Relaxed surfaces of Ru3TaTi3Cu2 (I4mm)

Miller indices refer to the conventional cell with roughly a = 3.1 Å, c = 27.4 Å. A slab's termination, or an adsorbate's site, needn't be the most stable one. Unless it was free, the lattice is the bulk crystal's, which may come from another functional.

A (001) slab (2 Cu, 3 Ru, 1 Ta and 3 Ti atoms), relaxed in r2SCAN with the first 6 atoms held:
9
Lattice="3.1003 0 0 0 3.1003 0 0 0 26.8063" pbc="T T F"
Cu 0 0 6.305
Cu 1.55 1.55 7.391
Ti 0 0 8.829
Ru 1.55 1.55 10.337
Ti 0 0 11.85
Ru 1.55 1.55 13.406
Ta 0 0 15.006
Ru 1.55 1.55 16.641
Ti 0 0 18.038

A (001) slab with H added as an adsorbate (8 Cu, 1 H, 12 Ru, 4 Ta and 12 Ti atoms), relaxed in r2SCAN with the first 24 atoms held:
37
Lattice="6.2005 0 0 0 6.2005 0 0 0 26.8063" pbc="T T F"
Cu 0 0 6.305
Cu 3.1 0 6.305
Cu 0 3.1 6.305
Cu 3.1 3.1 6.305
Cu 1.55 1.55 7.391
Cu 4.65 1.55 7.391
Cu 1.55 4.65 7.391
Cu 4.65 4.65 7.391
Ti 0 0 8.829
Ti 3.1 0 8.829
Ti 0 3.1 8.829
Ti 3.1 3.1 8.829
Ru 1.55 1.55 10.337
Ru 4.65 1.55 10.337
Ru 1.55 4.65 10.337
Ru 4.65 4.65 10.337
Ti 0 0 11.85
Ti 3.1 0 11.85
Ti 0 3.1 11.85
Ti 3.1 3.1 11.85
Ru 1.55 1.55 13.406
Ru 4.65 1.55 13.406
Ru 1.55 4.65 13.406
Ru 4.65 4.65 13.406
Ta 0 3.109 15.016
Ta 3.1 3.106 14.988
Ta 0 6.192 15.016
Ta 3.1 6.195 14.988
Ru 1.55 1.55 16.596
Ru 4.65 1.55 16.596
Ru 1.558 4.65 16.653
Ru 4.643 4.65 16.653
Ti 3.1 3.155 18.009
Ti 3.1 6.145 18.009
Ti 0 0.169 18.132
Ti 0 2.931 18.132
H 0 1.55 19.416

A (001) slab with H added as an adsorbate (8 Cu, 1 H, 12 Ru, 4 Ta and 12 Ti atoms), relaxed in r2SCAN with the first 24 atoms held:
37
Lattice="6.2005 0 0 0 6.2005 0 0 0 26.8063" pbc="T T F"
Cu 0 0 6.305
Cu 3.1 0 6.305
Cu 0 3.1 6.305
Cu 3.1 3.1 6.305
Cu 1.55 1.55 7.391
Cu 4.65 1.55 7.391
Cu 1.55 4.65 7.391
Cu 4.65 4.65 7.391
Ti 0 0 8.829
Ti 3.1 0 8.829
Ti 0 3.1 8.829
Ti 3.1 3.1 8.829
Ru 1.55 1.55 10.337
Ru 4.65 1.55 10.337
Ru 1.55 4.65 10.337
Ru 4.65 4.65 10.337
Ti 0 0 11.85
Ti 3.1 0 11.85
Ti 0 3.1 11.85
Ti 3.1 3.1 11.85
Ru 1.55 1.55 13.406
Ru 4.65 1.55 13.406
Ru 1.55 4.65 13.406
Ru 4.65 4.65 13.406
Ta 0.006 0.013 15.012
Ta 3.08 0.02 15.023
Ta 0.021 3.079 14.995
Ta 3.087 3.094 15.012
Ru 4.668 4.633 16.471
Ru 1.518 1.582 16.65
Ru 4.629 1.56 16.721
Ru 1.54 4.672 16.721
Ti 2.978 0.122 18.099
Ti 0.103 2.997 18.059
Ti 3.362 3.471 18.178
Ti 5.83 5.938 18.178
H 4.125 5.176 19.2

A (001) slab with CO added as an adsorbate (1 C, 8 Cu, 1 O, 12 Ru, 4 Ta and 12 Ti atoms), relaxed in r2SCAN with the first 24 atoms held:
38
Lattice="6.2005 0 0 0 6.2005 0 0 0 26.8063" pbc="T T F"
Cu 0 0 6.305
Cu 3.1 0 6.305
Cu 0 3.1 6.305
Cu 3.1 3.1 6.305
Cu 1.55 1.55 7.391
Cu 4.65 1.55 7.391
Cu 1.55 4.65 7.391
Cu 4.65 4.65 7.391
Ti 0 0 8.829
Ti 3.1 0 8.829
Ti 0 3.1 8.829
Ti 3.1 3.1 8.829
Ru 1.55 1.55 10.337
Ru 4.65 1.55 10.337
Ru 1.55 4.65 10.337
Ru 4.65 4.65 10.337
Ti 0 0 11.85
Ti 3.1 0 11.85
Ti 0 3.1 11.85
Ti 3.1 3.1 11.85
Ru 1.55 1.55 13.406
Ru 4.65 1.55 13.406
Ru 1.55 4.65 13.406
Ru 4.65 4.65 13.406
Ta 0.014 0.017 15.006
Ta 3.085 0.016 14.993
Ta 0.014 3.083 15.005
Ta 3.086 3.085 14.993
Ru 4.684 4.65 16.473
Ru 1.508 1.551 16.65
Ru 4.62 1.55 16.641
Ru 1.56 4.65 16.623
Ti 3.141 3.149 18.067
Ti 3.14 6.152 18.066
Ti 6.092 3.152 18.188
Ti 6.092 6.149 18.188
C 4.507 4.651 18.72
O 5.753 4.65 19.447

A (001) slab with CO added as an adsorbate (1 C, 8 Cu, 1 O, 12 Ru, 4 Ta and 12 Ti atoms), relaxed in r2SCAN with the first 24 atoms held:
38
Lattice="6.2005 0 0 0 6.2005 0 0 0 26.8063" pbc="T T F"
Cu 0 0 6.305
Cu 3.1 0 6.305
Cu 0 3.1 6.305
Cu 3.1 3.1 6.305
Cu 1.55 1.55 7.391
Cu 4.65 1.55 7.391
Cu 1.55 4.65 7.391
Cu 4.65 4.65 7.391
Ti 0 0 8.829
Ti 3.1 0 8.829
Ti 0 3.1 8.829
Ti 3.1 3.1 8.829
Ru 1.55 1.55 10.337
Ru 4.65 1.55 10.337
Ru 1.55 4.65 10.337
Ru 4.65 4.65 10.337
Ti 0 0 11.85
Ti 3.1 0 11.85
Ti 0 3.1 11.85
Ti 3.1 3.1 11.85
Ru 1.55 1.55 13.406
Ru 4.65 1.55 13.406
Ru 1.55 4.65 13.406
Ru 4.65 4.65 13.406
Ta 0.017 0.017 14.998
Ta 3.089 0.01 15.001
Ta 0.01 3.089 15.001
Ta 3.082 3.082 14.987
Ru 4.631 4.631 16.507
Ru 4.646 1.557 16.633
Ru 1.557 4.646 16.633
Ru 1.55 1.55 16.654
Ti 6.187 3.216 18.093
Ti 3.216 6.187 18.093
Ti 6.183 6.183 18.081
Ti 3.082 3.082 18.17
C 4.848 4.848 18.763
O 4.052 4.052 19.524

A (001) slab (8 Cu, 12 Ru, 4 Ta and 12 Ti atoms), relaxed in HSE06+D4 with the first 24 atoms held:
36
Lattice="6.2005 0 0 0 6.2005 0 0 0 26.8063" pbc="T T F"
Cu 0 0 6.305
Cu 3.1 0 6.305
Cu 0 3.1 6.305
Cu 3.1 3.1 6.305
Cu 1.55 1.55 7.391
Cu 4.65 1.55 7.391
Cu 1.55 4.65 7.391
Cu 4.65 4.65 7.391
Ti 0 0 8.829
Ti 3.1 0 8.829
Ti 0 3.1 8.829
Ti 3.1 3.1 8.829
Ru 1.55 1.55 10.337
Ru 4.65 1.55 10.337
Ru 1.55 4.65 10.337
Ru 4.65 4.65 10.337
Ti 0 0 11.85
Ti 3.1 0 11.85
Ti 0 3.1 11.85
Ti 3.1 3.1 11.85
Ru 1.55 1.55 13.406
Ru 4.65 1.55 13.406
Ru 1.55 4.65 13.406
Ru 4.65 4.65 13.406
Ta 0 0 14.983
Ta 3.1 0 14.983
Ta 0 3.1 14.983
Ta 3.1 3.1 14.983
Ru 1.55 1.55 16.579
Ru 4.65 1.55 16.579
Ru 1.55 4.65 16.579
Ru 4.65 4.65 16.579
Ti 0 0 17.952
Ti 3.1 0 17.952
Ti 0 3.1 17.952
Ti 3.1 3.1 17.952

A (001) slab with CO added as an adsorbate (1 C, 8 Cu, 1 O, 12 Ru, 4 Ta and 12 Ti atoms), relaxed in HSE06+D4 with the first 24 atoms held:
38
Lattice="6.2005 0 0 0 6.2005 0 0 0 26.8063" pbc="T T F"
Cu 0 0 6.305
Cu 3.1 0 6.305
Cu 0 3.1 6.305
Cu 3.1 3.1 6.305
Cu 1.55 1.55 7.391
Cu 4.65 1.55 7.391
Cu 1.55 4.65 7.391
Cu 4.65 4.65 7.391
Ti 0 0 8.829
Ti 3.1 0 8.829
Ti 0 3.1 8.829
Ti 3.1 3.1 8.829
Ru 1.55 1.55 10.337
Ru 4.65 1.55 10.337
Ru 1.55 4.65 10.337
Ru 4.65 4.65 10.337
Ti 0 0 11.85
Ti 3.1 0 11.85
Ti 0 3.1 11.85
Ti 3.1 3.1 11.85
Ru 1.55 1.55 13.406
Ru 4.65 1.55 13.406
Ru 1.55 4.65 13.406
Ru 4.65 4.65 13.406
Ta 0.019 0.01 14.994
Ta 3.085 0.01 14.959
Ta 0.019 3.09 14.995
Ta 3.085 3.09 14.959
Ru 4.667 4.65 16.446
Ru 4.642 1.55 16.545
Ru 1.57 4.651 16.524
Ru 1.531 1.55 16.568
Ti 3.188 3.188 18.025
Ti 3.188 6.114 18.025
Ti 6.049 0.005 18.205
Ti 6.049 3.098 18.205
C 4.541 4.651 18.687
O 5.807 4.652 19.384
